Relaxed structures from a DFT study of randomly placed interstitial O atoms in WSi2 (I4/mmm); 12.2 per 100 lattice sites

They can include metastable forms, forms that only their symmetry keeps from distorting, and reference structures, such as a clean host or a free molecule. Many lattices were held, and may come from another functional. Learned potentials proposed many of the starting structures, and made any amorphous part.

A periodic cell (23 O, 126 Si and 63 W atoms), relaxed in PBEsol with the lattice free:
212
Lattice="-11.8413 4.8549 3.9997 6.7662 9.6808 8.0328 1.6707 8.0594 -12.0221" pbc="T T T"
Si 1.644 8.044 -9.498
O -0.877 11.307 -8.156
W 0.344 9.553 -8.072
W 0.104 6.402 -7.969
W -3.666 9.787 -7.954
W 3.342 9.894 -7.972
W -6.844 12.911 -8.008
O -1.599 9.339 -7.199
O -1.755 13.194 -7.242
Si -1.683 7.73 -6.688
Si 1.825 7.985 -6.687
Si -8.445 11.245 -6.698
Si -5.298 11.27 -6.694
Si 1.703 11.36 -6.688
Si -1.891 11.463 -6.658
Si 1.674 14.472 -6.601
Si -6.747 12.986 -5.474
Si 0.113 6.568 -5.416
Si 3.303 9.661 -5.399
Si -3.286 9.879 -5.396
Si 3.307 12.973 -5.41
Si -3.675 6.536 -5.262
O -2.58 8.242 -5.274
Si -6.728 9.619 -5.289
Si 0.303 9.705 -5.277
Si -3.703 12.665 -5.343
Si 0.085 12.933 -5.328
Si 6.721 15.996 -5.306
Si 3.525 16.075 -5.249
O -8.476 12.869 -4.864
O -3.383 14.315 -4.856
O -0.14 4.893 -4.707
W 1.864 7.826 -4.169
W 4.693 11.33 -4.174
W -1.589 11.411 -4.177
W 1.564 14.585 -4.103
W -8.443 11.023 -3.965
W -5.433 11.444 -4.006
W -5.404 14.559 -3.974
W 5.415 17.718 -3.982
W -2.066 5.076 -3.932
W -5.412 7.877 -3.931
O -4.181 9.612 -3.937
W 1.625 11.453 -3.901
W 5.21 14.497 -3.944
W -1.469 14.575 -3.927
W -1.133 8.167 -3.786
O -3.426 17.64 -3.163
O 3.464 17.711 -3.182
O 3.327 14.21 -3.059
O 2.12 9.488 -2.916
Si -3.265 6.918 -2.701
Si -10.04 9.615 -2.659
Si -3.498 12.728 -2.709
Si -3.654 15.909 -2.656
Si 6.873 16.059 -2.677
Si -6.911 16.186 -2.711
Si 0.1 16.17 -2.713
Si 0.126 3.09 -2.606
Si 0.27 6.466 -2.631
Si -6.833 9.612 -2.637
Si -2.952 9.66 -2.642
Si -6.877 12.956 -2.614
Si 0.064 13.037 -2.632
Si 3.412 16.004 -2.594
Si -3.409 19.39 -2.588
Si 3.774 9.713 -2.487
Si -0.166 10.086 -2.55
Si 3.203 19.344 -2.515
Si 3.452 12.6 -2.435
Si 1.232 8.308 -1.557
Si -8.388 11.219 -1.377
Si -5.172 11.278 -1.36
Si -1.827 14.413 -1.436
Si -5.328 17.701 -1.372
Si 5.43 17.704 -1.352
Si -1.536 17.862 -1.394
Si -1.207 4.945 -1.328
Si 1.788 4.873 -1.348
Si -8.417 8.028 -1.311
Si -5.194 8.092 -1.347
Si -5.294 14.516 -1.342
Si 1.601 17.756 -1.278
Si -1.588 20.914 -1.332
Si -5.207 4.863 -1.198
Si -1.585 7.971 -1.217
Si -1.747 11.423 -1.248
Si 1.608 11.451 -1.181
Si 1.535 14.523 -1.207
Si 5.196 14.57 -1.186
O 2.81 8.184 -1.013
Si 5.095 11.35 -1.007
O -1.672 16.091 -0.848
O -2.521 4.823 -0.103
W -3.462 9.727 -0.12
W 3.399 16.2 -0.079
W -3.694 19.13 -0.117
W 0.094 19.33 -0.076
W 0.218 3.268 -0.024
W -6.858 6.462 0.025
W 0.223 6.523 0.017
W -3.673 6.635 -0.048
W -9.976 9.612 0.036
W -6.773 9.683 0.013
W 0.012 9.826 0.044
W -3.47 12.933 -0.043
W -3.266 22.477 0.041
W -3.713 3.014 0.124
W 3.41 9.87 0.08
W -6.748 12.933 0.075
W -0.117 12.981 0.09
W 3.393 12.986 0.062
W -3.551 16.096 0.111
W 0.201 16.185 0.095
W 6.755 12.889 0.152
O -1.821 19.238 0.822
O -5.47 16.138 0.988
Si -1.8 8.032 1.24
Si -8.365 4.821 1.316
Si -5.156 4.911 1.338
Si -1.331 4.918 1.287
Si 1.791 4.892 1.314
Si -8.449 8.07 1.313
Si -5.168 8.099 1.312
Si 1.797 8.159 1.343
Si -8.402 11.223 1.261
Si -5.101 11.265 1.275
Si -1.896 11.305 1.255
Si 1.832 11.346 1.327
Si -1.956 14.486 1.315
Si 1.798 14.576 1.299
Si 4.913 14.575 1.347
Si -1.688 1.78 1.371
Si 5.028 11.367 1.436
Si -1.852 17.524 1.443
Si 1.687 17.777 1.375
Si -4.984 14.426 1.455
Si -5.052 17.809 1.55
Si -3.442 6.469 2.519
Si -0.035 16.367 2.529
Si -3.824 3.248 2.616
Si 0.086 3.274 2.636
Si 3.393 6.474 2.614
Si 0.119 6.606 2.592
Si -0.05 9.548 2.563
Si -3.461 9.677 2.621
Si 0.005 12.985 2.615
Si -6.85 3.26 2.671
Si -10.078 6.464 2.696
Si -6.812 6.503 2.668
Si -6.761 9.692 2.68
Si 3.422 9.72 2.688
Si -6.577 12.801 2.7
Si -3.429 12.863 2.73
Si 3.389 12.91 2.716
Si 6.82 12.862 2.691
Si -3.412 16.088 2.803
Si -3.455 19.311 2.837
O -0.129 14.757 3.126
O 0.062 11.264 3.176
W -1.883 8.09 3.798
W -1.413 5.055 3.858
W 1.897 8.101 3.88
W -5.399 4.878 3.968
W 1.675 4.929 3.988
W -8.441 8.117 3.95
W -5.091 8.065 4.027
W -8.41 11.246 3.955
W -5.087 11.269 4.027
W -1.872 11.257 3.981
W 5.138 11.418 4.027
W 1.729 14.38 3.958
W -1.726 17.677 4.009
W 4.85 8.087 4.109
W 1.927 11.214 4.115
W -5.093 14.491 4.06
W -1.928 14.497 4.106
O 0 8.077 4.808
Si -6.899 6.542 5.239
Si -10.104 6.568 5.232
Si -6.899 12.924 5.23
Si 3.343 6.46 5.337
Si -6.794 9.685 5.3
Si -3.375 9.69 5.297
Si -3.296 12.821 5.327
O 3.244 14.065 5.323
Si -3.231 6.764 5.384
Si 0.066 9.792 5.399
Si 0.021 12.941 5.383
Si -3.363 16.108 5.399
Si 3.335 9.602 5.462
Si -0.088 16.047 5.463
Si 6.22 9.721 5.595
Si 3.393 12.414 5.612
Si -8.506 8.136 6.649
Si -5.126 8.097 6.62
Si -5.099 11.195 6.625
Si -1.667 11.261 6.609
Si -5.17 14.679 6.601
Si -1.726 8.156 6.732
Si 1.566 11.294 6.732
Si -1.732 14.479 6.723
Si 5.157 11.482 6.944
O -5.062 12.993 7.223
W -7 9.721 7.924
W -3.219 9.736 7.919
W -0.123 9.689 7.906
W -0.061 12.875 8.011
W -3.397 16.15 7.985
W -3.131 12.808 8.119
O -4.147 14.418 8.828
Si -1.593 11.277 9.334

A periodic cell (23 O, 126 Si and 63 W atoms), relaxed in PBEsol with the lattice free:
212
Lattice="-11.4519 4.9937 4.0537 6.5267 9.9159 8.147 -1.6712 8.2219 -12.1374" pbc="T T T"
Si -3.173 9.764 -10.681
Si -8.28 11.361 -9.522
Si -1.583 8.176 -9.384
Si -4.92 11.415 -9.392
Si -1.558 11.335 -9.322
W -6.557 9.744 -8.166
W -3.219 9.844 -8.059
W 0.039 9.812 -8.059
W 0.08 13.063 -8.134
W -6.121 13.306 -7.976
W -12.926 13.168 -7.905
W -9.947 13.15 -7.927
O -7.101 11.587 -7.435
Si -4.893 8.195 -7.044
Si -1.612 8.136 -6.794
Si -1.569 11.447 -6.764
Si -4.63 11.716 -6.756
Si -11.479 11.508 -6.654
Si -8.065 14.636 -6.664
Si -1.481 14.559 -6.737
Si -11.433 14.771 -6.699
Si -8.535 11.503 -6.578
Si 1.499 14.829 -6.635
Si -4.891 14.914 -6.536
Si -3.073 6.493 -5.457
Si -3.167 9.719 -5.495
Si -6.606 9.753 -5.473
Si -9.96 16.385 -5.463
Si -0.007 9.794 -5.378
Si -0.008 6.51 -5.343
Si -9.801 9.805 -5.29
Si -3.128 13.037 -5.332
Si 0.072 13.017 -5.328
Si -9.844 13.167 -5.313
Si -6.421 13.151 -5.313
Si 3.112 16.424 -5.327
O -4.78 6.511 -4.992
O -4.898 9.836 -4.894
O -1.838 16.45 -4.91
O -8.377 16.547 -4.764
W -1.704 8.164 -4.094
W -1.657 11.364 -4.075
W -8.131 11.475 -4.082
W -1.507 14.497 -4.071
W -1.598 4.87 -3.996
W -8.111 8.296 -4.007
W 1.627 11.39 -4.002
W -11.431 11.452 -4.016
W -4.596 14.636 -4.03
W 1.574 14.979 -3.986
O -6.448 15.737 -3.974
W 1.376 8.158 -3.941
W -4.791 11.67 -3.921
W -8.289 14.575 -3.936
W -4.869 8.136 -3.651
W -8.278 18.371 -3.667
Si 0.002 12.983 -2.804
Si -6.375 13.241 -2.75
Si 3.177 13.309 -2.797
Si -0.195 16.668 -2.752
Si 0.134 3.333 -2.661
Si -0.077 9.78 -2.713
Si -9.813 9.875 -2.71
Si -9.985 13.119 -2.738
Si -3.138 13.103 -2.665
Si -3.564 16.687 -2.729
Si -0.038 6.533 -2.642
Si -3.278 9.841 -2.628
Si -6.433 9.975 -2.645
Si -9.796 16.484 -2.633
Si 3.31 16.513 -2.596
Si -6.62 16.863 -2.59
Si -0.073 19.796 -2.596
Si -6.513 6.649 -2.472
Si -3.175 6.623 -2.516
Si -1.867 14.974 -1.618
Si 1.485 11.427 -1.467
Si -8.173 11.454 -1.486
Si -8.187 14.917 -1.475
Si -1.643 4.533 -1.39
Si -11.435 8.222 -1.373
Si 1.588 8.235 -1.367
Si -8.117 8.351 -1.362
Si -1.672 11.451 -1.391
Si -4.888 14.857 -1.406
Si 1.572 14.935 -1.411
Si 1.612 18.126 -1.374
Si -1.775 18.244 -1.42
Si -1.652 8.261 -1.294
Si -4.868 11.604 -1.345
Si -4.992 18.238 -1.307
Si -4.991 8.325 -1.226
Si -8.304 18.215 -1.22
Si -4.948 21.459 -1.181
Si -4.831 5.045 -1.137
O -0.242 14.719 -0.968
O -8.244 13.161 -0.857
O 3.158 11.682 -0.766
W 0.067 2.947 -0.224
W -3.122 16.573 -0.167
W -9.52 6.715 -0.063
W 0.017 9.863 -0.054
W -6.566 10.22 -0.087
W -6.788 16.478 -0.082
O -1.669 5.69 -0.031
W 0.104 6.803 -0.012
W 3.17 9.72 0.031
W -9.783 9.901 0.004
W -3.389 9.918 0.004
W -0.003 12.848 0.05
W 3.335 16.479 0.01
W -0.163 16.697 -0.029
W -3.413 6.881 0.088
W -6.381 13.246 0.057
W -3.247 13.286 0.06
W -3.367 19.812 0.082
W -6.562 19.86 0.115
W -3.019 3.043 0.186
W -6.474 6.387 0.187
W 3.184 13.521 0.188
O 0.226 4.799 0.798
O -6.574 8.385 0.939
O -4.904 16.486 0.894
Si -1.697 11.418 1.105
Si -1.74 14.977 1.223
Si 1.647 8.22 1.325
Si -1.663 8.346 1.297
Si -4.907 11.658 1.336
Si -8.247 14.696 1.324
Si 0.754 14.859 1.273
Si -1.699 18.233 1.286
Si -1.53 4.6 1.428
Si 1.858 4.88 1.433
Si -8.267 4.956 1.355
Si -4.532 5.014 1.432
Si 1.579 11.405 1.376
Si -8.247 11.584 1.378
Si -5.104 14.754 1.443
Si 5.031 14.788 1.406
O 2.425 15.013 1.421
Si -8.288 8.292 1.468
Si -4.99 18.296 1.471
Si -4.864 8.191 1.557
Si 0.206 9.713 2.637
Si -3.568 9.96 2.622
Si -3.232 13.257 2.638
Si -0.046 16.731 2.634
Si 3.134 6.577 2.661
Si -3.059 6.663 2.674
Si -0.095 6.771 2.684
Si 3.208 9.854 2.712
Si -9.804 9.956 2.705
O -1.931 10.724 2.722
Si 3.326 13.138 2.694
Si -6.633 13.206 2.717
Si -0.176 13.161 2.679
Si -6.621 16.521 2.696
Si -9.616 6.558 2.783
Si -6.485 6.551 2.788
Si -6.551 10.142 2.812
Si -3.003 16.687 2.761
Si -6.608 19.807 2.784
O -3.308 14.99 3.22
O -6.374 4.833 3.26
O 1.645 13.389 3.281
W -1.689 8.643 3.85
W -1.437 4.831 3.883
W 1.533 11.364 4.03
W 4.61 11.512 4.006
W -4.913 11.76 4.048
W -4.934 18.096 4.02
W 1.611 8.107 4.071
W -8.127 8.249 4.068
W -8.247 11.581 4.098
W -5.218 14.973 4.113
W -4.851 8.185 4.176
W -1.288 15.061 4.168
W -1.736 12.036 4.288
W 1.675 14.988 4.642
O -1.52 6.815 4.934
Si -6.497 9.962 5.208
Si -3.276 10.13 5.342
Si -0.227 10.125 5.299
Si -6.619 13.355 5.301
Si 3.004 9.887 5.383
Si 3.258 13.223 5.419
Si -3.318 13.546 5.475
Si -6.621 16.537 5.472
Si -3.276 16.485 5.483
Si -0.079 13.402 5.56
Si 1.434 11.475 6.649
Si -4.832 11.746 6.592
Si 1.572 8.213 6.687
Si -4.967 8.687 6.743
Si 4.654 11.555 6.692
Si -1.737 11.796 6.811
Si -5.093 14.87 6.762
Si -1.589 14.963 6.848
Si -1.956 8.577 6.912
O -6.545 11.811 7.206
O 4.87 9.88 7.385
O 1.656 13.176 7.482
W 2.887 9.954 8.062
W -3.444 10.304 8.109
W -3.388 13.384 8.116
W -0.207 10.215 8.169
W -0.265 13.244 8.304
W -6.595 13.494 8.41
O -4.914 16.542 8.901
Si -1.805 11.662 9.506
Si -4.932 11.746 9.606
Si -4.749 14.844 9.577

A periodic cell (23 O, 126 Si and 63 W atoms), relaxed in PBEsol with the lattice free:
212
Lattice="-4.8601 -5.0627 11.9437 -9.7173 10.1238 0 -6.5328 -10.1759 -8.0046" pbc="T T T"
Si -11.414 -4.75 -6.631
Si -8.063 -8.503 -6.527
Si -14.535 -1.584 -6.494
Si -9.747 -6.748 -5.42
Si -6.456 -6.614 -5.266
Si -9.659 -3.406 -5.283
Si -13.123 -3.34 -5.284
Si -12.913 0.029 -5.325
Si -16.092 0.017 -5.151
W -11.529 -5.273 -4.165
W -14.613 -5.042 -4.057
W -8.195 -1.329 -4.077
W -11.392 1.881 -4.127
W -8.074 -8.275 -4.008
W -8.177 -5.189 -4.013
W -4.849 -4.99 -3.979
W -14.52 1.795 -4.04
W -11.376 -2.067 -3.943
W -14.381 -1.467 -3.882
W -8.272 -11.256 -3.82
O -16.385 -2.529 -3.705
O -11.314 -0.049 -3.22
O -7.918 -3.243 -3.15
Si -9.953 -6.767 -2.837
Si -6.327 -6.705 -2.774
Si -9.863 -9.765 -2.714
Si -13.078 -6.862 -2.723
Si -10.041 -3.76 -2.694
Si -13.125 -3.545 -2.696
Si -16.062 0.169 -2.669
Si -12.965 3.432 -2.697
Si -9.827 3.39 -2.702
Si -16.295 -3.916 -2.609
Si -3.203 -3.542 -2.559
Si -6.26 -3.397 -2.567
Si -6.39 -0.394 -2.563
Si -9.631 0.108 -2.645
Si -13.041 0.158 -2.623
Si -8.063 -8.408 -1.482
Si -11.475 -8.355 -1.395
Si -14.618 -5.286 -1.397
Si -8.134 -5.062 -1.434
Si -11.9 -1.832 -1.356
Si -5.133 1.596 -1.369
Si -14.549 1.791 -1.352
Si -8.157 -11.171 -1.326
Si -11.513 -5.165 -1.337
Si -4.869 -5.101 -1.284
Si -14.801 -1.752 -1.293
Si -7.967 -1.662 -1.337
Si -8.308 1.708 -1.31
Si -11.383 1.81 -1.283
Si -11.346 5.006 -1.308
Si -8.273 4.997 -1.259
Si -1.489 -1.84 -1.145
Si -4.878 -1.751 -1.031
O -9.56 -1.863 -0.905
O -8.118 -6.748 -0.849
O -17.95 -2.505 -0.301
W -9.753 -9.755 -0.083
W -13.039 -6.794 -0.067
W -16.254 -3.816 -0.121
W -13.025 0.097 -0.058
W -9.817 0.117 -0.054
W -6.726 3.187 -0.082
W -9.742 6.541 -0.104
W -12.933 -9.981 -0.019
W -10.013 -6.747 -0.007
W -13.25 -3.654 -0.037
W -9.623 -3.74 0.017
W -6.555 -3.459 -0.026
W -3.306 -3.544 -0.018
W -6.569 -0.15 0.024
W -16.184 0.276 -0.037
W -9.779 3.329 0.014
W -12.962 3.362 -0.008
W -6.272 -6.768 0.087
W -3.039 -0.318 0.12
O -3.98 1.613 0.074
O -4.731 4.094 0.082
O -11.391 -2.613 0.185
Si -17.888 -1.256 1.132
Si -11.13 -11.525 1.185
Si -14.687 -1.652 1.193
Si -8.191 1.481 1.218
Si -14.546 -8.312 1.286
Si -11.434 -8.302 1.317
Si -8.114 -8.308 1.338
Si -17.876 -5.467 1.275
Si -14.691 -5.242 1.273
Si -4.866 -5.155 1.324
Si -11.435 -5.104 1.304
Si -11.394 1.614 1.281
Si -5.248 1.578 1.332
Si -14.56 1.718 1.337
Si -11.374 4.996 1.305
Si -8.08 5.169 1.265
Si -8.074 -5.157 1.381
Si -8.169 -1.846 1.382
Si -4.792 -1.732 1.419
Si -11.402 -1.323 1.384
Si -1.375 -1.355 1.58
O -9.657 7.593 1.758
Si -12.746 -10.173 2.441
Si -19.537 -3.473 2.399
Si -16.096 -3.403 2.429
Si -6.458 3.432 2.45
Si -9.837 3.217 2.524
Si -9.71 -9.954 2.593
Si -12.979 -6.715 2.61
Si -9.784 -6.749 2.571
Si -9.707 -3.456 2.599
Si -3.43 -3.547 2.574
Si -13.063 -3.4 2.582
Si -6.505 -3.431 2.644
Si -16.205 0.072 2.613
Si -16.194 -6.771 2.693
Si -6.488 -6.819 2.651
Si -9.693 -0.052 2.656
Si -6.489 -0.118 2.651
Si -13.082 -0.017 2.653
Si -3.281 0.161 2.69
Si -12.967 3.259 2.651
O -11.711 7.573 2.766
O -17.783 -3.385 2.998
Si -9.974 6.402 2.966
O -8.123 3.233 3.119
O -14.312 -10.068 3.217
W -11.222 -11.661 3.686
W -4.957 1.725 3.834
W -14.134 -12.005 3.925
W -11.408 -8.617 3.886
W -17.881 -8.433 3.933
W -8.133 -5.358 3.908
W -14.659 -5.009 3.913
W -11.395 -4.794 3.881
W -14.687 -1.689 3.858
W -8.061 -1.552 3.912
W -17.861 -1.456 3.944
W -11.337 1.546 3.922
W -14.595 1.638 3.944
W -8.141 -8.428 3.962
W -17.845 -5.268 4.026
W -4.878 -5.157 3.959
W -11.315 -1.696 3.994
W -11.309 4.613 4.003
W -14.561 -8.165 4.055
W -4.869 -1.723 4.084
W -8.104 1.407 4.073
O -11.462 -6.701 4.732
O -11.246 -13.471 4.757
O -8 -3.448 4.801
O -3.025 -2.388 5.127
Si -9.737 -10.097 5.246
Si -16.297 -3.34 5.217
Si -13.064 -3.336 5.184
Si -16.251 0.019 5.215
Si -13.017 -0.029 5.205
Si -12.92 -10.184 5.331
Si -6.472 -6.869 5.266
Si -9.724 -6.822 5.281
Si -19.235 -3.352 5.297
Si -6.493 -0.014 5.287
Si -12.957 3.133 5.281
Si -9.725 3.107 5.33
Si -16.223 -6.731 5.359
Si -13.139 -6.641 5.403
Si -6.271 -3.479 5.419
Si -9.759 -3.424 5.363
Si -9.7 -0.103 5.363
Si -12.843 6.077 5.375
Si -14.652 -4.903 6.538
Si -14.661 -1.678 6.524
Si -11.379 -8.62 6.596
Si -8.116 -8.47 6.585
Si -8.072 -5.403 6.601
Si -4.879 -5.361 6.614
Si -11.422 -4.863 6.605
Si -11.638 -1.712 6.553
Si -17.815 -1.593 6.568
Si -11.339 1.484 6.574
Si -14.634 1.584 6.568
Si -8.057 1.628 6.629
Si -11.3 4.679 6.629
Si -4.795 -1.204 6.654
Si -7.915 -1.616 6.768
W -9.996 -6.813 7.714
W -9.346 -3.624 7.842
O -4.728 -2.553 7.838
W -13.181 -0.042 7.783
W -6.338 -6.934 7.886
W -13.154 -3.273 7.946
O -10.462 -1.783 7.935
W -12.902 6.099 7.933
W -6.536 -3.811 7.955
W -16.251 -0.008 7.951
W -9.39 0.067 8.05
W -12.959 3.112 7.963
W -9.711 3.195 7.965
O -8.236 -6.874 8.829
O -11.335 0.149 8.811
O -11.161 -3.804 8.912
Si -4.845 -5.345 9.296
Si -7.848 -1.879 9.289
Si -11.682 -1.601 9.332
Si -14.58 1.563 9.288
Si -11.337 1.833 9.421
Si -8.071 -5.128 9.505
Si -6.243 -3.493 10.537
Si -9.518 0.226 10.678
Si -12.991 3.262 10.688
W -14.446 4.922 11.842
